Relaxed point defects in ZrSiO4 (I41/amd)

Each is one defect in a periodic cell, named by the atoms that it adds and removes. Nearby atoms may have rearranged, and its site needn't be the most stable one. Unless it was free, the lattice is the bulk crystal's, which may come from another functional.

One interstitial S atom (O64SSi16Zr16, charge +4), loosely relaxed in r2SCAN:
97
Lattice="6.6236 -6.6236 5.9887 6.6236 6.6236 5.9887 -6.6236 -6.6236 5.9887" pbc="T T T"
O -1.224 -1.661 2.611
O 1.205 -1.662 2.624
Si -0.009 -1.694 3.698
Zr 3.457 1.384 3.905
O 3.238 -2.963 4.135
O 3.372 -0.58 4.196
O -0.008 -2.912 4.778
O 0.018 -0.497 4.797
Zr -0.044 -4.966 5.265
Si 3.307 -1.808 5.257
O 4.482 -4.987 5.531
O -4.645 -5.037 5.649
O 2.046 -5.042 5.642
O 4.579 1.601 5.725
O -2.188 -4.857 5.757
O 2.143 1.523 5.758
O 4.536 -1.813 6.315
O 2.093 -1.701 6.316
Si 3.288 -5 6.68
Zr 0.032 -1.703 6.698
Zr 6.584 -1.558 6.678
Zr 6.602 4.891 6.723
Si -3.463 -4.985 6.765
Si 3.356 1.602 6.813
O 0.02 -3.758 7.146
O -0.068 -6.192 7.195
O 6.574 -6.047 7.187
O 6.651 0.434 7.159
O 6.621 2.856 7.169
O 6.862 -3.704 7.713
O -3.277 -6.181 7.845
O 3.361 -6.226 7.755
S 5.781 -4.918 7.81
O 3.231 -3.793 7.791
O 3.337 2.841 7.843
O 3.37 0.384 7.866
Zr -3.336 -8.328 8.203
Zr 3.297 -8.325 8.21
Si -0.017 -4.955 8.233
Zr 3.274 -1.681 8.25
Si 6.606 1.645 8.254
O 1.206 -1.655 8.649
O 7.882 -1.722 8.643
O 5.404 -1.537 8.603
O -1.233 -8.364 8.686
O 1.197 -8.309 8.691
O -1.225 -1.757 8.66
Si 8.101 -3.463 9.002
O 5.51 -5.153 9.269
O 1.195 -5.016 9.309
O -1.225 -4.872 9.312
O 5.398 1.622 9.344
O 7.825 1.576 9.309
O 8.059 -5.03 9.461
Zr 3.228 -4.998 9.697
Si 0.006 -1.705 9.726
Si 6.551 -1.565 9.701
Zr 9.892 1.627 9.691
Si -0.02 -8.333 9.766
Zr 3.313 1.638 9.763
O 3.27 -9.512 10.142
O 3.324 -7.068 10.113
O 9.572 -2.964 10.08
O 3.337 -2.895 10.128
O 9.938 -0.515 10.088
O 3.316 -0.447 10.183
O 6.88 -3.06 10.308
O -0.069 -7.074 10.798
O 0.044 -2.909 10.81
O -0.043 -0.483 10.8
O 0.002 -9.531 10.886
O 6.583 -0.512 10.876
Zr -0.027 -11.668 10.984
Si 3.289 -8.282 11.189
Zr 6.712 -5.111 11.216
Zr 0.041 -4.964 11.237
Si 3.316 -1.683 11.225
Si 9.837 -1.714 11.187
O 2.115 -4.975 11.618
O 4.571 -4.955 11.556
O 11.11 -1.805 12.194
O 4.528 -8.303 12.266
O 2.078 -8.217 12.276
O 2.086 -1.662 12.293
O 4.557 -1.735 12.281
O 8.653 -1.675 12.296
Si 3.368 -4.929 12.649
Zr 6.603 -1.62 12.838
O 6.65 -3.761 13.009
O 6.601 -6.231 13.107
O 3.356 -6.156 13.728
O 2.852 -10.325 13.828
O 3.311 -3.753 13.754
Zr 3.446 -8.131 14.109
Si 6.626 -4.961 14.109
O 5.405 -4.959 15.184
O 7.828 -4.975 15.212

One interstitial S atom (O64SSi16Zr16, charge -1, atomic moments summing to 0.8 μB), loosely relaxed in r2SCAN:
97
Lattice="6.6236 -6.6236 5.9887 6.6236 6.6236 5.9887 -6.6236 -6.6236 5.9887" pbc="T T T"
O 1.238 -1.742 2.674
O -1.254 -2.424 2.854
Si -0.005 -1.717 3.749
Zr 3.314 1.64 3.726
O 3.356 -2.89 4.172
O 3.304 -0.453 4.152
O 0.139 -2.89 4.899
O 0.043 -0.491 4.875
Zr 0.025 -4.959 5.234
Si 3.324 -1.665 5.236
O -4.442 -4.887 5.574
O 2.114 -4.921 5.604
O -2.043 -4.954 5.662
O 4.561 -5.045 5.729
O 2.096 1.628 5.656
O 4.532 1.653 5.656
O 2.125 -1.652 6.329
O 4.549 -1.641 6.3
Si -3.285 -4.966 6.709
Si 3.278 -4.959 6.729
Zr 0.018 -1.659 6.729
Zr 6.622 -1.643 6.735
Si 3.311 1.636 6.726
Zr 6.666 4.959 6.713
O 7.114 -6.005 7.001
O 6.618 -3.689 7.141
O 6.715 2.834 7.09
O 0.021 -6.182 7.16
O 0.016 -3.748 7.182
O 6.627 0.428 7.153
O -3.293 -6.195 7.776
O 3.013 -6.136 7.801
O -3.317 -3.761 7.797
O 3.318 -3.727 7.788
O 3.337 0.421 7.799
O 3.257 2.841 7.805
Zr -3.314 -8.291 8.216
Zr 3.303 -8.314 8.229
Si 0.004 -4.97 8.239
Si 6.675 -4.923 8.207
Zr 3.322 -1.653 8.233
Si 6.653 1.658 8.213
S 5.419 -6.977 8.394
O 1.203 -8.275 8.635
O -1.227 -1.657 8.644
O -1.226 -8.268 8.651
O 1.224 -1.633 8.656
O 5.408 -1.636 8.675
O 7.849 -1.649 8.662
O -1.23 -4.993 9.291
O 7.85 -4.97 9.336
O 1.202 -4.926 9.336
O 5.448 -4.633 9.324
O 5.437 1.619 9.292
O 7.874 1.658 9.279
Si -0.003 -8.269 9.718
Zr 3.299 -4.953 9.721
Si -0.007 -1.653 9.716
Si 6.636 -1.647 9.738
Zr 9.957 1.639 9.727
Zr 3.338 1.672 9.713
O 3.296 -2.869 10.147
O 9.907 -2.898 10.121
O 3.19 -9.496 10.156
O 3.235 -7.049 10.183
O 9.952 -0.459 10.161
O 3.324 -0.426 10.157
O 0.003 -9.486 10.786
O 0.006 -7.051 10.789
O -0.006 -2.889 10.759
O 6.676 -2.845 10.835
O -0.016 -0.444 10.799
O 6.649 -0.423 10.803
Zr 0.068 -11.568 11.215
Si 3.274 -8.285 11.227
Zr 0.009 -4.961 11.219
Zr 6.631 -4.955 11.223
Si 3.331 -1.652 11.218
Si 9.939 -1.699 11.215
O 2.114 -4.97 11.64
O 4.543 -4.992 11.634
O 2.082 -8.272 12.326
O 4.523 -8.317 12.268
O 11.158 -1.8 12.265
O 2.122 -1.668 12.293
O 4.555 -1.662 12.28
O 8.725 -1.676 12.292
Si 3.33 -4.98 12.714
Zr 6.64 -1.648 12.718
O 6.612 -6.186 13.149
O 6.624 -3.749 13.149
O 3.326 -6.199 13.788
O 3.346 -3.76 13.786
Zr 3.312 -8.292 14.21
Si 6.623 -4.972 14.218
O 5.409 -4.968 15.297
O 7.849 -4.99 15.279

One interstitial S atom (O64SSi16Zr16, charge +1, atomic moments summing to 0.8 μB), loosely relaxed in r2SCAN:
97
Lattice="6.6236 -6.6236 5.9887 6.6236 6.6236 5.9887 -6.6236 -6.6236 5.9887" pbc="T T T"
S 1.238 0.332 1.315
O 1.249 -1.775 2.705
O -1.194 -1.721 2.667
Si 0.005 -1.676 3.759
Zr 3.313 1.692 3.8
O 3.291 -0.425 4.115
O 3.35 -2.87 4.167
O 0.01 -0.409 4.772
O 0.007 -2.868 4.85
Zr 0.039 -4.951 5.242
Si 3.318 -1.628 5.222
O -2.029 -4.917 5.642
O 4.528 -4.931 5.629
O -4.465 -4.782 5.607
O 2.106 -4.966 5.663
O 2.105 1.648 5.687
O 4.538 1.649 5.667
O 2.101 -1.634 6.3
O 4.543 -1.614 6.291
Si 3.326 -4.955 6.733
Si -3.233 -4.862 6.687
Zr 0.012 -1.639 6.744
Zr 6.633 -1.628 6.728
Zr 6.599 4.832 6.713
Si 3.324 1.652 6.751
O 6.591 -3.72 7.127
O 6.62 2.828 7.138
O 0.008 -6.165 7.156
O 0.011 -3.723 7.182
O 6.646 0.425 7.162
O 6.104 -6.154 7.283
O -3.341 -6.207 7.665
O 3.335 -6.173 7.807
O -3.269 -3.752 7.846
O 3.32 -3.733 7.79
O 3.334 0.439 7.829
O 3.324 2.875 7.814
Zr -3.252 -8.393 8.22
Zr 3.328 -8.273 8.241
Si -0.006 -4.953 8.235
Zr 3.321 -1.653 8.231
Si 6.639 1.633 8.238
Si 6.576 -4.8 8.323
O 1.24 -8.252 8.654
O -1.203 -8.25 8.652
O 7.852 -1.665 8.663
O -1.212 -1.612 8.67
O 1.233 -1.63 8.67
O 5.417 -1.635 8.656
O -1.243 -4.992 9.29
O 1.21 -4.957 9.312
O 5.422 1.652 9.3
O 7.861 1.674 9.3
O 5.377 -4.829 9.389
O 7.794 -4.74 9.431
Si 0.021 -8.248 9.715
Zr 3.299 -4.961 9.735
Si 0.01 -1.624 9.737
Si 6.631 -1.632 9.738
Zr 9.936 1.645 9.74
Zr 3.341 1.666 9.711
O 3.34 -9.483 10.137
O 3.364 -2.876 10.108
O 3.335 -7.049 10.157
O 9.948 -2.868 10.168
O 3.288 -0.428 10.216
O 9.95 -0.433 10.169
O 0 -9.477 10.772
O 0.017 -7.046 10.799
O -0.025 -2.876 10.781
O 6.612 -2.822 10.844
O 0.019 -0.423 10.848
O 6.648 -0.4 10.793
Zr -0.04 -11.511 11.142
Si 3.327 -8.274 11.225
Zr 0.006 -4.979 11.21
Si 3.34 -1.705 11.226
Si 9.94 -1.652 11.238
Zr 6.61 -4.925 11.272
O 2.087 -4.969 11.659
O 4.523 -4.98 11.672
O 2.102 -8.29 12.294
O 4.541 -8.281 12.307
O 2.149 -1.936 12.296
O 4.56 -1.667 12.303
O 11.156 -1.691 12.307
O 8.726 -1.637 12.307
Si 3.306 -4.997 12.729
Zr 6.645 -1.626 12.716
O 6.631 -6.178 13.146
O 6.632 -3.726 13.164
O 3.291 -6.209 13.805
O 3.361 -3.803 13.832
Zr 3.323 -8.268 14.23
Si 6.64 -4.961 14.211
O 5.418 -4.967 15.288
O 7.848 -4.963 15.294

One interstitial S atom (O64SSi16Zr16, charge +3, atomic moments summing to 0.7 μB), loosely relaxed in r2SCAN:
97
Lattice="6.6236 -6.6236 5.9887 6.6236 6.6236 5.9887 -6.6236 -6.6236 5.9887" pbc="T T T"
O -1.229 -1.678 2.613
O 1.209 -1.673 2.629
Si -0.012 -1.691 3.694
Zr 3.461 1.384 3.91
O 3.25 -2.971 4.14
O 3.375 -0.586 4.195
O -0.01 -2.903 4.78
O 0.011 -0.487 4.784
Zr -0.067 -4.96 5.263
Si 3.314 -1.812 5.258
O 4.405 -5.078 5.507
O 2 -5.034 5.646
O -4.641 -5.028 5.669
O 4.579 1.591 5.728
O -2.188 -4.856 5.764
O 2.14 1.519 5.759
O 4.537 -1.808 6.322
O 2.095 -1.702 6.31
Si 3.248 -5.024 6.68
Zr 0.037 -1.692 6.699
Zr 6.601 -1.587 6.682
Zr 6.603 4.894 6.717
Si -3.461 -4.979 6.777
Si 3.351 1.596 6.813
O -0.069 -6.196 7.202
O 6.556 -6.123 7.188
O 0.01 -3.755 7.152
O 6.651 0.423 7.157
O 6.619 2.848 7.165
S 5.8 -4.865 7.646
O 3.288 -6.243 7.762
O 3.226 -3.795 7.771
O 6.937 -3.61 7.772
O 3.337 2.84 7.837
O -3.277 -6.186 7.85
O 3.362 0.378 7.866
Zr -3.334 -8.332 8.203
Zr 3.296 -8.331 8.212
Si -0.004 -4.957 8.237
Zr 3.283 -1.684 8.249
Si 6.592 1.637 8.249
O 1.212 -1.663 8.646
O 5.41 -1.533 8.616
O -1.233 -8.36 8.684
O 1.196 -8.318 8.688
O -1.22 -1.765 8.658
O 7.911 -1.669 8.677
Si 8.112 -3.443 9.032
O 5.517 -5.042 9.205
O 1.214 -5.009 9.305
O -1.214 -4.887 9.318
O 5.381 1.622 9.338
O 7.814 1.574 9.302
O 8.073 -5.016 9.471
Zr 3.281 -5 9.674
Si 0.011 -1.719 9.725
Si 6.566 -1.544 9.706
Zr 9.885 1.615 9.685
Si -0.019 -8.339 9.767
Zr 3.275 1.638 9.769
O 3.273 -9.51 10.144
O 3.337 -7.07 10.114
O 9.578 -2.969 10.094
O 3.337 -2.893 10.122
O 9.94 -0.525 10.081
O 3.312 -0.449 10.185
O 6.91 -3.02 10.354
O -0.054 -7.074 10.792
O 0.047 -2.929 10.802
O -0.046 -0.519 10.809
O -0.005 -9.518 10.895
O 6.565 -0.493 10.885
Zr -0.079 -11.689 11.056
Si 3.299 -8.281 11.189
Zr 6.696 -5.096 11.189
Zr 0.056 -4.977 11.236
Si 3.316 -1.686 11.223
Si 9.839 -1.713 11.19
O 4.574 -4.954 11.547
O 2.125 -4.981 11.606
O 11.106 -1.806 12.198
O 4.538 -8.3 12.263
O 2.093 -8.217 12.281
O 2.09 -1.673 12.293
O 4.556 -1.737 12.279
O 8.652 -1.67 12.292
Si 3.37 -4.93 12.642
Zr 6.605 -1.63 12.832
O 6.636 -3.763 13.014
O 6.595 -6.229 13.111
O 3.361 -6.159 13.718
O 3.307 -3.753 13.744
O 2.898 -10.322 13.851
Zr 3.453 -8.132 14.109
Si 6.623 -4.961 14.128
O 5.386 -4.959 15.186
O 7.838 -4.949 15.208
